Relaxed structures from a DFT study of gaseous ReO3H; name: hydridotrioxorhenium

They can include metastable forms and fragments. An ion may have rearranged or come apart. Learned potentials proposed many of the starting structures.

The neutral form of Re(O)3H (1 H, 3 O and 1 Re atoms, singlet), relaxed in ωB97X-D3(BJ):
5
pbc="F F F"
Re -0.048 -0.054 0.025
O -0.139 -1.179 -1.232
O -1.496 0.769 0.311
O 0.68 -0.655 1.426
H 1.003 1.118 -0.531

The anion of Re(O)3H (1 H, 3 O and 1 Re atoms, charge -1, doublet), relaxed in ωB97X-D3(BJ):
5
pbc="F F F"
Re -0.128 -0.033 -0.055
O -0.117 -1.118 -1.405
O -1.417 1.068 0.296
O 0.441 -0.842 1.417
H 1.221 0.925 -0.254
